Relaxed structures from a DFT study of Mn on W's site in free-standing monolayer 2H-WSe2

They can include metastable forms and reference structures, such as a clean host or a free molecule. Learned potentials proposed many of the starting structures, and made any amorphous part.

A slab (MnSe72W35, charge -1, net moment 2 μB), relaxed in HSE06:
108
Lattice="19.7233 0 0 -9.8616 17.0809 0 0 0 19" pbc="T T F"
Se 6.562 1.891 7.84
Se 9.853 1.895 7.836
Se 13.138 1.898 7.839
Se 16.406 1.921 7.823
Se 4.918 4.737 7.841
Se 8.208 4.739 7.84
Se 11.498 4.743 7.836
Se -1.648 4.769 7.823
Se 1.634 4.773 7.821
Se 14.786 4.757 7.838
Se -3.287 7.599 7.835
Se -0.001 7.603 7.839
Se 3.286 7.597 7.839
Se 6.568 7.585 7.836
Se 9.857 7.585 7.836
Se 13.148 7.59 7.836
Se -4.924 10.433 7.834
Se -1.637 10.441 7.836
Se 1.649 10.444 7.834
Se 4.935 10.443 7.835
Se 8.212 10.428 7.838
Se 11.513 10.425 7.837
Se 9.866 13.247 7.823
Se -6.555 13.268 7.822
Se -3.277 13.277 7.838
Se 0.008 13.286 7.834
Se 3.299 13.291 7.841
Se 6.585 13.296 7.821
Se -4.911 16.109 7.82
Se -1.639 16.128 7.839
Se 1.65 16.133 7.835
Se 4.946 16.136 7.822
Se -0.023 1.906 7.889
Se 3.257 1.881 7.86
Se -8.222 16.108 7.888
Se 8.308 16.183 7.926
W 9.866 -0.002 9.498
Mn 0.109 0.062 9.499
W 16.392 0.053 9.496
W 4.919 2.839 9.501
W 8.209 2.838 9.499
W 11.493 2.846 9.497
W 1.625 2.915 9.501
W 14.778 2.858 9.497
W 17.998 2.9 9.499
W -3.285 5.709 9.498
W -0.001 5.706 9.5
W 3.277 5.698 9.5
W 6.563 5.689 9.499
W 9.855 5.689 9.498
W 13.141 5.697 9.497
W -4.929 8.541 9.497
W -1.646 8.548 9.498
W 4.932 8.544 9.498
W 8.211 8.529 9.497
W 11.504 8.531 9.497
W 1.644 8.551 9.499
W -6.559 11.381 9.497
W -3.281 11.381 9.498
W 0.007 11.391 9.497
W 3.292 11.388 9.496
W 6.571 11.399 9.495
W 9.865 11.369 9.496
W 11.511 14.136 9.497
W -4.92 14.226 9.499
W -1.634 14.229 9.498
W 1.647 14.237 9.496
W 4.951 14.245 9.495
W 8.242 14.168 9.495
W -6.524 17.031 9.5
W -3.288 17.069 9.5
W 3.296 17.072 9.496
Se -0.025 1.905 11.11
Se 3.258 1.88 11.142
Se -8.224 16.106 11.109
Se 8.307 16.182 11.065
Se 6.564 1.89 11.159
Se 9.855 1.894 11.16
Se 13.138 1.897 11.154
Se 16.404 1.919 11.171
Se 4.919 4.738 11.16
Se 8.209 4.739 11.157
Se 11.499 4.743 11.158
Se -1.65 4.769 11.175
Se 1.633 4.774 11.18
Se 14.785 4.757 11.157
Se -3.288 7.599 11.162
Se -0.001 7.605 11.159
Se 3.287 7.599 11.158
Se 6.568 7.587 11.16
Se 9.857 7.586 11.158
Se 13.148 7.591 11.158
Se -4.925 10.433 11.161
Se -1.637 10.442 11.16
Se 1.649 10.446 11.16
Se 4.936 10.445 11.157
Se 8.212 10.429 11.153
Se 11.512 10.425 11.156
Se 9.864 13.246 11.17
Se -6.556 13.267 11.174
Se -3.276 13.277 11.158
Se 0.009 13.286 11.16
Se 3.3 13.292 11.151
Se 6.585 13.296 11.169
Se -4.91 16.108 11.179
Se -1.637 16.127 11.158
Se 1.652 16.132 11.157
Se 4.946 16.135 11.169

A slab (MnSe72W35, charge -1, net moment 2 μB), relaxed in HSE06:
108
Lattice="19.7233 0 0 -9.8616 17.0809 0 0 0 19" pbc="T T F"
Se 6.574 1.897 7.841
Se 9.866 1.895 7.839
Se 13.16 1.892 7.841
Se 0.013 1.98 7.843
Se 4.932 4.747 7.839
Se 8.221 4.74 7.842
Se 11.513 4.738 7.842
Se 14.803 4.738 7.84
Se -1.641 4.794 7.823
Se 1.652 4.799 7.823
Se -3.289 7.605 7.839
Se 0.001 7.617 7.837
Se 3.291 7.607 7.838
Se 6.575 7.587 7.84
Se 9.865 7.583 7.839
Se 13.154 7.585 7.84
Se -4.932 10.44 7.837
Se -1.645 10.447 7.838
Se 1.641 10.446 7.838
Se 4.926 10.435 7.835
Se 8.213 10.424 7.842
Se 11.511 10.425 7.842
Se 9.854 13.247 7.825
Se -6.576 13.282 7.832
Se -3.289 13.284 7.841
Se -0.003 13.286 7.837
Se 3.282 13.279 7.84
Se 6.568 13.268 7.837
Se -4.916 16.12 7.822
Se -1.643 16.131 7.84
Se 1.639 16.127 7.839
Se 4.911 16.114 7.829
Se 3.276 1.894 7.857
Se 16.467 1.872 7.863
Se -8.242 16.135 7.884
Se 8.206 16.101 7.859
W 9.861 -0.001 9.501
Mn 0.138 0.163 9.499
W 8.222 2.841 9.501
W 11.512 2.84 9.501
W 14.805 2.841 9.501
W -1.635 2.931 9.5
W 1.651 2.937 9.5
W 4.934 2.851 9.5
W -3.284 5.71 9.501
W 0.005 5.726 9.501
W 3.293 5.715 9.501
W 6.574 5.691 9.501
W 9.867 5.688 9.501
W 13.159 5.687 9.501
W -4.931 8.545 9.501
W 4.932 8.544 9.501
W 8.219 8.527 9.501
W 11.51 8.528 9.501
W -1.645 8.555 9.501
W 1.645 8.555 9.501
W -6.567 11.387 9.501
W -3.29 11.386 9.501
W -0.003 11.393 9.501
W 3.285 11.383 9.501
W 6.559 11.374 9.501
W 9.862 11.368 9.501
W -4.931 14.238 9.5
W -1.643 14.232 9.5
W 1.638 14.229 9.501
W 4.922 14.228 9.501
W 8.23 14.159 9.501
W 11.482 14.161 9.5
W -6.53 17.045 9.5
W 6.545 17.022 9.501
W -3.288 17.076 9.5
W 3.281 17.072 9.501
Se 3.276 1.894 11.142
Se 16.467 1.872 11.138
Se -8.242 16.136 11.116
Se 8.206 16.1 11.142
Se 6.574 1.896 11.16
Se 9.866 1.895 11.162
Se 13.16 1.892 11.16
Se 0.013 1.979 11.156
Se 4.932 4.746 11.162
Se 8.221 4.74 11.16
Se 11.512 4.738 11.16
Se 14.803 4.738 11.161
Se -1.64 4.793 11.178
Se 1.652 4.798 11.178
Se -3.289 7.605 11.163
Se 0.001 7.616 11.164
Se 3.291 7.607 11.164
Se 6.575 7.587 11.162
Se 9.865 7.583 11.162
Se 13.154 7.585 11.162
Se -4.932 10.44 11.164
Se -1.646 10.447 11.164
Se 1.641 10.446 11.164
Se 4.926 10.435 11.167
Se 8.213 10.424 11.16
Se 11.511 10.426 11.159
Se 9.854 13.247 11.176
Se -6.576 13.282 11.169
Se -3.29 13.284 11.159
Se -0.003 13.287 11.165
Se 3.282 13.28 11.162
Se 6.568 13.268 11.165
Se -4.917 16.12 11.178
Se -1.643 16.131 11.161
Se 1.639 16.127 11.162
Se 4.911 16.114 11.172

A slab (MnSe72W35, charge -1, net moment 4 μB), relaxed in HSE06:
108
Lattice="19.7233 0 0 -9.8616 17.0809 0 0 0 19" pbc="T T F"
Se 6.574 1.896 7.84
Se 9.861 1.896 7.838
Se 13.147 1.895 7.838
Se 4.929 4.744 7.841
Se 8.217 4.742 7.841
Se 11.507 4.742 7.841
Se 14.796 4.745 7.841
Se -1.645 4.805 7.806
Se 1.647 4.79 7.822
Se -3.291 7.606 7.838
Se 0.002 7.613 7.84
Se 3.291 7.604 7.837
Se 6.574 7.589 7.839
Se 9.862 7.587 7.838
Se 13.15 7.589 7.838
Se -4.927 10.436 7.835
Se -1.641 10.444 7.836
Se 1.643 10.444 7.836
Se 4.928 10.437 7.834
Se 8.214 10.429 7.841
Se 11.51 10.429 7.841
Se -6.559 13.269 7.831
Se -3.279 13.278 7.839
Se 0.001 13.283 7.836
Se 3.283 13.279 7.838
Se 6.572 13.276 7.842
Se 9.859 13.258 7.825
Se -4.897 16.114 7.822
Se -1.637 16.128 7.838
Se 1.637 16.127 7.839
Se 4.896 16.115 7.82
Se 3.274 1.889 7.859
Se 16.447 1.882 7.864
Se -0.008 1.952 7.876
Se -8.186 16.103 7.858
Se 8.194 16.121 7.867
W 9.86 -0.001 9.5
Mn 0.259 0.101 9.501
W 4.933 2.845 9.5
W 8.218 2.843 9.5
W 11.504 2.843 9.5
W 14.787 2.846 9.5
W 1.649 2.935 9.501
W -1.679 2.972 9.5
W -3.282 5.712 9.5
W -0.001 5.717 9.5
W 3.288 5.712 9.5
W 6.572 5.692 9.5
W 9.862 5.691 9.5
W 13.152 5.694 9.5
W -4.933 8.545 9.5
W 4.931 8.544 9.5
W 8.218 8.532 9.5
W 11.507 8.531 9.5
W -1.646 8.553 9.5
W 1.648 8.553 9.5
W -6.561 11.38 9.5
W -3.284 11.382 9.5
W 0 11.39 9.5
W 3.286 11.383 9.5
W 6.561 11.377 9.5
W 9.863 11.376 9.5
W -4.916 14.23 9.5
W -1.637 14.229 9.5
W 1.639 14.228 9.5
W 4.916 14.234 9.5
W 8.237 14.18 9.499
W 11.503 14.152 9.5
W -6.512 17.033 9.501
W 6.512 17.028 9.499
W -3.277 17.075 9.5
W 3.276 17.074 9.5
Se 3.274 1.889 11.142
Se 16.447 1.881 11.136
Se -0.008 1.954 11.126
Se -8.184 16.102 11.143
Se 8.196 16.122 11.13
Se 6.574 1.896 11.161
Se 9.861 1.896 11.162
Se 13.148 1.895 11.162
Se 4.929 4.744 11.16
Se 8.217 4.742 11.16
Se 11.507 4.742 11.159
Se 14.796 4.745 11.159
Se -1.645 4.805 11.194
Se 1.647 4.791 11.178
Se -3.291 7.606 11.162
Se 0.002 7.613 11.16
Se 3.291 7.604 11.163
Se 6.574 7.589 11.161
Se 9.862 7.587 11.162
Se 13.15 7.589 11.162
Se -4.927 10.436 11.165
Se -1.641 10.444 11.164
Se 1.643 10.444 11.164
Se 4.928 10.437 11.166
Se 8.214 10.429 11.159
Se 11.51 10.429 11.159
Se -6.559 13.269 11.169
Se -3.279 13.278 11.161
Se 0.001 13.283 11.165
Se 3.283 13.279 11.162
Se 6.572 13.277 11.157
Se 9.859 13.259 11.175
Se -4.897 16.114 11.179
Se -1.637 16.128 11.162
Se 1.637 16.127 11.161
Se 4.896 16.115 11.179

A slab (MnSe72W35, charge -2, net moment 3 μB), relaxed in r2SCAN+rVV10:
108
Lattice="19.7951 0 0 -9.8975 17.143 0 0 0 19" pbc="T T F"
Se 3.307 1.91 7.831
Se 6.601 1.901 7.836
Se 9.899 1.902 7.835
Se 13.196 1.9 7.84
Se 16.489 1.908 7.837
Se -1.644 4.776 7.816
Se 1.643 4.776 7.815
Se 4.947 4.766 7.836
Se 8.247 4.761 7.836
Se 11.549 4.761 7.837
Se 14.849 4.765 7.839
Se -3.297 7.622 7.835
Se 0 7.625 7.837
Se 3.297 7.622 7.834
Se 6.596 7.621 7.835
Se 9.898 7.621 7.836
Se 13.2 7.621 7.835
Se -4.946 10.477 7.835
Se -1.647 10.478 7.833
Se 1.648 10.478 7.833
Se 4.945 10.478 7.835
Se 8.243 10.478 7.839
Se 11.552 10.477 7.838
Se -6.583 13.332 7.816
Se -3.294 13.331 7.838
Se 0.001 13.331 7.833
Se 3.295 13.332 7.84
Se 6.583 13.333 7.818
Se 9.897 13.325 7.833
Se -4.939 16.179 7.814
Se -1.647 16.188 7.834
Se 1.649 16.188 7.837
Se 4.94 16.179 7.819
Se 0 1.872 7.906
Se -8.277 16.207 7.908
Se 8.275 16.207 7.909
Mn -0.001 0.002 9.501
W 3.371 0.015 9.497
W 16.424 0.014 9.502
W 1.698 2.911 9.498
W 4.951 2.858 9.497
W 8.251 2.855 9.498
W 11.545 2.855 9.5
W 14.845 2.858 9.501
W 18.099 2.911 9.5
W -3.284 5.721 9.499
W 0 5.718 9.498
W 3.285 5.72 9.498
W 6.598 5.718 9.498
W 9.898 5.715 9.499
W 13.198 5.718 9.499
W -4.946 8.574 9.499
W -1.65 8.579 9.499
W 1.651 8.578 9.499
W 4.946 8.574 9.499
W 8.245 8.571 9.499
W 11.551 8.571 9.499
W -6.586 11.439 9.499
W -3.294 11.425 9.499
W 0 11.429 9.499
W 3.294 11.425 9.5
W 6.585 11.438 9.5
W 9.897 11.427 9.499
W 8.227 14.218 9.5
W 11.569 14.218 9.498
W -4.946 14.285 9.498
W -1.643 14.284 9.499
W 1.643 14.284 9.501
W 4.946 14.285 9.502
W -3.3 17.127 9.498
W 0 17.14 9.5
W 3.302 17.127 9.502
Se 0.001 1.873 11.092
Se -8.276 16.209 11.087
Se 8.279 16.208 11.091
Se 3.308 1.91 11.162
Se 6.6 1.901 11.158
Se 9.897 1.903 11.163
Se 13.195 1.901 11.162
Se 16.49 1.91 11.166
Se -1.643 4.777 11.182
Se 1.644 4.775 11.181
Se 4.946 4.765 11.158
Se 8.247 4.761 11.16
Se 11.549 4.762 11.161
Se 14.849 4.767 11.161
Se -3.297 7.622 11.163
Se 0 7.625 11.16
Se 3.297 7.621 11.162
Se 6.596 7.62 11.162
Se 9.898 7.621 11.161
Se 13.199 7.621 11.163
Se -4.946 10.477 11.163
Se -1.648 10.478 11.165
Se 1.647 10.477 11.165
Se 4.945 10.477 11.164
Se 8.243 10.477 11.16
Se 11.552 10.477 11.16
Se -6.583 13.332 11.181
Se -3.295 13.331 11.16
Se 0 13.331 11.166
Se 3.294 13.33 11.162
Se 6.585 13.332 11.183
Se 9.898 13.324 11.165
Se -4.94 16.18 11.181
Se -1.649 16.188 11.163
Se 1.648 16.188 11.165
Se 4.939 16.178 11.186

A slab (MnSe72W35, charge -2, net moment 3 μB), relaxed in r2SCAN+rVV10:
108
Lattice="19.7951 0 0 -9.8975 17.143 0 0 0 19" pbc="T T F"
Se 3.308 1.91 7.835
Se 6.602 1.901 7.839
Se 9.899 1.902 7.836
Se 13.197 1.901 7.839
Se 16.49 1.91 7.835
Se -1.642 4.777 7.817
Se 1.645 4.776 7.817
Se 4.948 4.766 7.839
Se 8.248 4.762 7.838
Se 11.55 4.762 7.838
Se 14.851 4.766 7.839
Se -3.295 7.622 7.836
Se 0.002 7.625 7.839
Se 3.299 7.622 7.836
Se 6.597 7.621 7.836
Se 9.899 7.621 7.838
Se 13.201 7.621 7.836
Se -4.943 10.478 7.836
Se -1.645 10.478 7.834
Se 1.649 10.478 7.834
Se 4.947 10.478 7.836
Se 8.245 10.477 7.839
Se 11.554 10.477 7.839
Se -6.581 13.332 7.817
Se -3.292 13.331 7.839
Se 0.002 13.332 7.834
Se 3.296 13.331 7.839
Se 6.585 13.332 7.817
Se 9.899 13.325 7.835
Se -4.938 16.179 7.817
Se -1.647 16.188 7.836
Se 1.65 16.188 7.836
Se 4.941 16.179 7.817
Se 0.002 1.874 7.907
Se -8.273 16.207 7.907
Se 8.277 16.207 7.907
Mn 0.001 0 9.499
W 3.371 0.015 9.499
W 16.427 0.015 9.499
W 1.699 2.911 9.499
W 4.952 2.859 9.5
W 8.252 2.855 9.5
W 11.546 2.855 9.5
W 14.846 2.859 9.5
W 18.099 2.912 9.499
W -3.283 5.721 9.5
W 0.002 5.718 9.5
W 3.286 5.721 9.5
W 6.599 5.718 9.5
W 9.899 5.715 9.5
W 13.199 5.719 9.5
W -4.944 8.574 9.5
W -1.648 8.579 9.5
W 1.652 8.579 9.5
W 4.947 8.574 9.5
W 8.246 8.571 9.5
W 11.553 8.571 9.5
W -6.584 11.439 9.5
W -3.292 11.425 9.5
W 0.002 11.429 9.501
W 3.296 11.425 9.5
W 6.587 11.439 9.5
W 9.899 11.427 9.5
W 8.227 14.218 9.5
W 11.572 14.218 9.499
W -4.944 14.285 9.5
W -1.641 14.284 9.5
W 1.645 14.284 9.501
W 4.948 14.285 9.5
W -3.299 17.128 9.5
W 0.002 17.14 9.5
W 3.303 17.128 9.5
Se 0.002 1.87 11.089
Se -8.276 16.208 11.089
Se 8.28 16.208 11.089
Se 3.308 1.91 11.165
Se 6.602 1.901 11.161
Se 9.899 1.902 11.164
Se 13.197 1.901 11.161
Se 16.49 1.91 11.165
Se -1.642 4.776 11.183
Se 1.645 4.776 11.183
Se 4.948 4.766 11.161
Se 8.248 4.762 11.162
Se 11.55 4.762 11.162
Se 14.851 4.766 11.161
Se -3.295 7.622 11.165
Se 0.002 7.625 11.162
Se 3.299 7.622 11.165
Se 6.597 7.621 11.164
Se 9.899 7.621 11.162
Se 13.201 7.621 11.164
Se -4.943 10.478 11.165
Se -1.645 10.478 11.167
Se 1.649 10.478 11.167
Se 4.947 10.477 11.165
Se 8.245 10.477 11.161
Se 11.554 10.477 11.161
Se -6.582 13.332 11.183
Se -3.293 13.331 11.162
Se 0.002 13.332 11.167
Se 3.296 13.331 11.162
Se 6.586 13.332 11.183
Se 9.899 13.325 11.165
Se -4.938 16.179 11.183
Se -1.647 16.188 11.165
Se 1.65 16.188 11.165
Se 4.942 16.179 11.183

A slab (MnSe72W35, charge -2, net moment 5 μB), relaxed in r2SCAN+rVV10:
108
Lattice="19.7951 0 0 -9.8975 17.143 0 0 0 19" pbc="T T F"
Se 3.302 1.912 7.832
Se 6.601 1.902 7.84
Se 9.903 1.901 7.836
Se 13.212 1.896 7.839
Se -1.648 4.829 7.801
Se 1.653 4.79 7.832
Se 4.947 4.766 7.841
Se 8.251 4.757 7.838
Se 11.556 4.754 7.841
Se 14.86 4.755 7.837
Se -3.299 7.636 7.837
Se 0.004 7.64 7.836
Se 3.299 7.63 7.832
Se 6.597 7.615 7.838
Se 9.9 7.612 7.837
Se 13.203 7.613 7.836
Se -4.945 10.477 7.834
Se -1.649 10.484 7.832
Se 1.644 10.481 7.833
Se 4.941 10.469 7.832
Se 8.243 10.468 7.839
Se 11.551 10.466 7.839
Se -6.585 13.32 7.825
Se -3.296 13.332 7.837
Se -0.005 13.333 7.832
Se 3.286 13.32 7.838
Se 6.575 13.312 7.822
Se 9.899 13.313 7.833
Se -8.22 16.17 7.838
Se -4.94 16.183 7.827
Se -1.651 16.188 7.835
Se 1.639 16.185 7.839
Se 4.898 16.152 7.789
Se 0 1.944 7.88
Se 16.551 1.881 7.884
Se 8.23 16.173 7.886
W 3.355 0.021 9.5
W 11.556 2.845 9.501
W 1.697 2.905 9.502
W 4.948 2.857 9.501
W 8.256 2.853 9.501
W 14.859 2.853 9.501
W -1.611 2.997 9.502
W -3.291 5.735 9.501
W -0.008 5.743 9.501
W 3.296 5.741 9.501
W 6.601 5.712 9.501
W 9.902 5.708 9.501
W 13.21 5.709 9.5
W -4.949 8.577 9.5
W -1.647 8.589 9.501
W 1.654 8.585 9.501
W 4.945 8.572 9.501
W 8.248 8.563 9.5
W 11.553 8.56 9.5
W -6.587 11.425 9.5
W -3.296 11.427 9.5
W -0.004 11.433 9.501
W 3.292 11.418 9.5
W 6.578 11.42 9.5
W 9.898 11.417 9.5
W 8.221 14.202 9.499
W 11.567 14.223 9.499
W -4.946 14.28 9.5
W -1.646 14.284 9.501
W 1.638 14.278 9.5
W 4.931 14.28 9.5
Mn 9.974 16.868 9.497
W -3.298 17.131 9.501
W -0.006 17.14 9.501
W 3.299 17.123 9.5
W 6.475 17.055 9.5
Se 0 1.948 11.126
Se 16.55 1.88 11.118
Se 8.233 16.175 11.111
Se 3.303 1.911 11.169
Se 6.601 1.902 11.161
Se 9.903 1.901 11.165
Se 13.212 1.896 11.162
Se -1.648 4.83 11.202
Se 1.653 4.791 11.171
Se 4.947 4.766 11.161
Se 8.251 4.757 11.164
Se 11.556 4.754 11.16
Se 14.86 4.755 11.164
Se -3.299 7.636 11.164
Se 0.004 7.641 11.165
Se 3.299 7.63 11.17
Se 6.598 7.616 11.163
Se 9.9 7.613 11.163
Se 13.203 7.613 11.165
Se -4.946 10.477 11.167
Se -1.65 10.484 11.169
Se 1.644 10.481 11.168
Se 4.941 10.47 11.168
Se 8.243 10.468 11.161
Se 11.551 10.467 11.161
Se -6.586 13.321 11.175
Se -3.296 13.332 11.163
Se -0.005 13.333 11.169
Se 3.287 13.321 11.162
Se 6.576 13.313 11.177
Se 9.899 13.314 11.166
Se -8.223 16.172 11.159
Se -4.941 16.183 11.174
Se -1.651 16.188 11.167
Se 1.639 16.185 11.162
Se 4.899 16.152 11.211

A slab (MnSe72W35, charge -2, net moment 3 μB), relaxed in HSE06:
108
Lattice="19.7233 0 0 -9.8616 17.0809 0 0 0 19" pbc="T T F"
Se 3.3 1.905 7.839
Se 6.579 1.893 7.842
Se 9.862 1.895 7.839
Se 13.145 1.893 7.843
Se 16.425 1.905 7.839
Se 4.929 4.75 7.843
Se 8.217 4.744 7.841
Se 11.506 4.744 7.841
Se 14.794 4.75 7.843
Se -1.639 4.76 7.821
Se 1.639 4.76 7.821
Se -3.285 7.595 7.839
Se 0 7.597 7.842
Se 3.285 7.595 7.839
Se 6.572 7.593 7.839
Se 9.862 7.593 7.841
Se 13.151 7.593 7.839
Se -4.927 10.438 7.839
Se -1.641 10.44 7.837
Se 1.641 10.439 7.837
Se 4.926 10.438 7.839
Se 8.212 10.437 7.843
Se 11.511 10.437 7.843
Se -6.559 13.281 7.821
Se -3.282 13.282 7.842
Se 0 13.282 7.837
Se 3.282 13.282 7.842
Se 6.558 13.28 7.821
Se 9.862 13.271 7.839
Se -4.919 16.12 7.821
Se -1.641 16.128 7.839
Se 1.641 16.128 7.839
Se 4.919 16.12 7.821
Se 0 1.877 7.906
Se -8.236 16.143 7.907
Se 8.234 16.141 7.905
Mn -0.002 0 9.501
W 3.363 0.018 9.5
W 16.361 0.018 9.5
W 4.937 2.85 9.5
W 8.222 2.845 9.5
W 11.502 2.845 9.5
W 14.788 2.85 9.5
W 1.697 2.903 9.5
W 18.027 2.903 9.5
W -3.275 5.703 9.5
W 0 5.698 9.5
W 3.275 5.702 9.5
W 6.575 5.698 9.5
W 9.862 5.694 9.5
W 13.149 5.698 9.5
W -4.928 8.542 9.5
W -1.645 8.547 9.5
W 1.645 8.547 9.5
W 4.928 8.542 9.5
W 8.215 8.538 9.5
W 11.509 8.538 9.5
W -6.56 11.394 9.5
W -3.282 11.383 9.5
W 0 11.387 9.5
W 3.282 11.382 9.5
W 6.56 11.393 9.5
W 9.861 11.381 9.5
W -4.927 14.232 9.5
W -1.637 14.231 9.5
W 1.637 14.231 9.5
W 4.927 14.232 9.5
W 8.196 14.159 9.5
W 11.527 14.16 9.5
W -3.285 17.065 9.5
W 0 17.077 9.5
W 3.285 17.065 9.5
Se 0 1.876 11.093
Se -8.238 16.144 11.092
Se 8.237 16.142 11.093
Se 3.301 1.905 11.161
Se 6.579 1.894 11.157
Se 9.862 1.895 11.16
Se 13.145 1.894 11.157
Se 16.424 1.905 11.161
Se 4.929 4.75 11.157
Se 8.217 4.744 11.158
Se 11.506 4.744 11.158
Se -1.64 4.761 11.179
Se 1.639 4.76 11.179
Se 14.794 4.75 11.157
Se -3.285 7.595 11.161
Se 0 7.597 11.158
Se 3.285 7.595 11.161
Se 6.572 7.593 11.16
Se 9.862 7.593 11.158
Se 13.151 7.593 11.16
Se -4.926 10.438 11.161
Se -1.641 10.439 11.163
Se 1.641 10.439 11.163
Se 4.926 10.438 11.161
Se 8.212 10.437 11.157
Se 11.511 10.437 11.157
Se -6.559 13.281 11.179
Se -3.282 13.282 11.158
Se 0 13.282 11.163
Se 3.282 13.282 11.158
Se 6.558 13.28 11.179
Se 9.862 13.271 11.161
Se -4.918 16.12 11.179
Se -1.641 16.128 11.161
Se 1.641 16.128 11.161
Se 4.919 16.12 11.179

A slab (MnSe72W35, charge -2, net moment 5 μB), relaxed in HSE06:
108
Lattice="19.7233 0 0 -9.8616 17.0809 0 0 0 19" pbc="T T F"
Se 3.294 1.907 7.836
Se 6.578 1.895 7.844
Se 9.867 1.894 7.839
Se 13.163 1.889 7.842
Se 8.221 4.74 7.841
Se 11.514 4.737 7.844
Se 14.805 4.739 7.84
Se -1.643 4.817 7.806
Se 1.649 4.777 7.836
Se 4.93 4.751 7.843
Se -3.288 7.61 7.84
Se 0.004 7.615 7.838
Se 3.287 7.604 7.834
Se 6.574 7.588 7.841
Se 9.864 7.584 7.841
Se 13.154 7.585 7.839
Se -4.927 10.438 7.837
Se -1.644 10.447 7.835
Se 1.637 10.444 7.837
Se 4.922 10.431 7.835
Se 8.212 10.428 7.843
Se 11.51 10.427 7.843
Se -6.559 13.269 7.826
Se -3.285 13.284 7.841
Se -0.006 13.284 7.835
Se 3.272 13.272 7.841
Se 6.548 13.26 7.825
Se 9.863 13.261 7.839
Se -8.19 16.107 7.843
Se -4.923 16.125 7.83
Se -1.646 16.129 7.837
Se 1.631 16.126 7.842
Se 4.878 16.093 7.795
Se 16.489 1.877 7.888
Se 0 1.964 7.87
Se 8.19 16.105 7.884
W 3.345 0.025 9.5
W 4.933 2.849 9.5
W 8.226 2.843 9.5
W 11.513 2.835 9.5
W 14.802 2.845 9.5
W 1.697 2.898 9.5
W -1.607 2.989 9.501
W -3.282 5.718 9.5
W -0.008 5.727 9.5
W 3.287 5.724 9.5
W 6.578 5.693 9.5
W 9.865 5.687 9.5
W 13.16 5.689 9.5
W -4.932 8.546 9.5
W 4.927 8.541 9.5
W 8.218 8.531 9.5
W 11.511 8.528 9.5
W -1.641 8.559 9.5
W 1.648 8.555 9.5
W -6.561 11.383 9.5
W -3.284 11.386 9.5
W -0.005 11.392 9.5
W 3.279 11.377 9.5
W 6.552 11.376 9.5
W 9.862 11.371 9.5
W 8.188 14.14 9.5
W -4.929 14.228 9.5
W -1.641 14.233 9.5
W 1.631 14.226 9.5
W 4.91 14.225 9.5
W 11.529 14.159 9.5
Mn 9.931 16.844 9.501
W 6.45 16.996 9.5
W -3.284 17.068 9.5
W -0.007 17.078 9.5
W 3.283 17.061 9.5
Se 16.489 1.877 11.113
Se 0 1.964 11.131
Se 8.192 16.106 11.113
Se 3.294 1.907 11.165
Se 6.578 1.895 11.157
Se 9.867 1.894 11.162
Se 13.163 1.889 11.158
Se 8.221 4.74 11.16
Se 11.513 4.737 11.157
Se 14.805 4.739 11.16
Se -1.643 4.817 11.195
Se 1.65 4.777 11.165
Se 4.93 4.751 11.157
Se -3.288 7.61 11.161
Se 0.004 7.615 11.162
Se 3.287 7.604 11.167
Se 6.574 7.588 11.16
Se 9.864 7.585 11.16
Se 13.154 7.585 11.161
Se -4.927 10.438 11.164
Se -1.644 10.447 11.165
Se 1.637 10.444 11.164
Se 4.922 10.431 11.165
Se 8.212 10.428 11.157
Se 11.51 10.427 11.158
Se -6.559 13.269 11.175
Se -3.285 13.284 11.16
Se -0.006 13.284 11.165
Se 3.273 13.272 11.16
Se 6.548 13.261 11.175
Se 9.863 13.261 11.16
Se -8.191 16.107 11.157
Se -4.923 16.125 11.17
Se -1.646 16.129 11.163
Se 1.631 16.126 11.159
Se 4.878 16.093 11.205
